Relaxed structures from a DFT study of a free-standing (011) film of 8 cation layers cut from polar orthorhombic (Pca21) HfO2; polar axis c, at -1.5% biaxial strain, bare, faces named by its polarization as cut

They can include metastable forms, forms that only their symmetry keeps from distorting, and reference structures, such as a clean host or a free molecule. Many lattices were held, and may come from another functional. Learned potentials proposed many of the starting structures, and made any amorphous part.

A bulk crystal (HfO2), relaxed in r2SCAN+rVV10 with the lattice of the film's plane held:
{"group": "Pc", "cell": {"a": 5.018, "b": 5.146, "c": 5.029, "beta": 91.64}, "sites": [["Hf", "2a", 0.2694, 0.2832, 0.2423], ["Hf", "2a", 0.7335, 0.2186, 0.7455], ["O", "2a", 0.0741, 0.3781, 0.608], ["O", "2a", 0.4573, 0.0107, 0.4944], ["O", "2a", 0.5415, 0.4874, 0.9955], ["O", "2a", 0.9243, 0.1195, 0.1123]]}

A film (16 Hf and 32 O atoms), relaxed in r2SCAN+rVV10:
48
Lattice="5.1464 0 0 0 7.0018 0 0 0 27.2" pbc="T T F"
O 2.417 1.595 7.019
O 2.417 5.096 7.019
O 5.135 1.595 7.09
O 5.135 5.096 7.09
Hf 1.263 3.345 7.418
Hf 1.263 6.846 7.418
Hf 3.78 1.595 8.593
Hf 3.78 5.096 8.593
O 2.65 3.346 8.867
O 2.65 6.846 8.867
O 0.002 3.345 9
O 0.002 6.846 9
O 4.119 1.595 10.743
O 4.119 5.096 10.743
O 1.477 1.595 10.859
O 1.477 5.095 10.859
Hf 0.419 3.345 11.088
Hf 0.419 6.846 11.088
Hf 2.898 1.595 12.396
Hf 2.898 5.095 12.396
O 1.836 3.345 12.629
O 1.836 6.846 12.628
O 4.338 3.345 12.715
O 4.338 6.845 12.715
O 3.366 1.594 14.483
O 3.366 5.095 14.484
O 0.722 1.594 14.571
O 0.722 5.095 14.571
Hf 4.806 3.345 14.803
Hf 4.806 6.846 14.803
Hf 2.139 1.594 16.111
Hf 2.139 5.095 16.111
O 1.081 3.345 16.34
O 1.081 6.845 16.34
O 3.585 3.344 16.456
O 3.586 6.845 16.456
O 2.555 1.594 18.199
O 2.555 5.095 18.199
O 5.054 1.594 18.332
O 5.054 5.095 18.332
Hf 3.924 3.345 18.607
Hf 3.924 6.846 18.607
Hf 1.295 1.594 19.781
Hf 1.295 5.095 19.781
O 2.57 3.345 20.109
O 2.57 6.846 20.109
O 0.141 3.344 20.181
O 0.141 6.845 20.181

A film (16 Hf and 32 O atoms), relaxed in r2SCAN+rVV10:
48
Lattice="5.1464 0 0 0 7.0018 0 0 0 29.4" pbc="T T F"
O 4.297 5.132 7.018
O 1.298 1.654 7.398
O 4.017 1.648 7.579
Hf 0.024 3.464 7.776
O 1.411 5.14 7.803
Hf 0.028 6.827 7.753
Hf 2.573 1.633 8.991
O 3.812 3.573 9.332
O 3.759 6.706 9.263
O 1.182 0.111 9.502
O 1.237 3.175 9.538
Hf 2.268 5.141 9.61
O 0.705 5.172 10.944
O 3.367 1.603 11.093
Hf 4.937 3.36 11.238
Hf 4.786 6.878 11.185
O 3.317 5.219 11.356
O 0.669 1.571 11.737
O 1.329 3.633 12.91
Hf 2.413 1.872 12.969
O 3.936 3.43 13.01
O 4.373 6.458 13.159
Hf 2.637 5.168 13.376
O 1.796 6.965 13.352
O 3.83 1.615 14.62
Hf 0.233 0.124 14.807
Hf 5.065 3.458 14.835
O 1.321 1.931 14.86
O 0.983 5.167 15.069
O 3.402 4.607 15.157
O 4.024 6.797 16.351
Hf 2.831 1.752 16.517
O 1.417 0.132 16.64
O 4.58 2.868 16.767
Hf 2.526 5.314 16.971
O 1.922 3.382 17.237
Hf 5.063 6.948 18.142
O 3.303 1.048 18.375
O 3.88 5.238 18.498
O 1.195 5.429 18.551
Hf 0.215 3.556 18.739
O 0.76 1.497 19.025
O 3.876 3.14 19.965
Hf 2.477 1.704 20.132
O 1.38 3.507 20.408
Hf 2.86 4.901 20.797
O 2.74 6.962 20.872
O 3.501 4.471 22.382
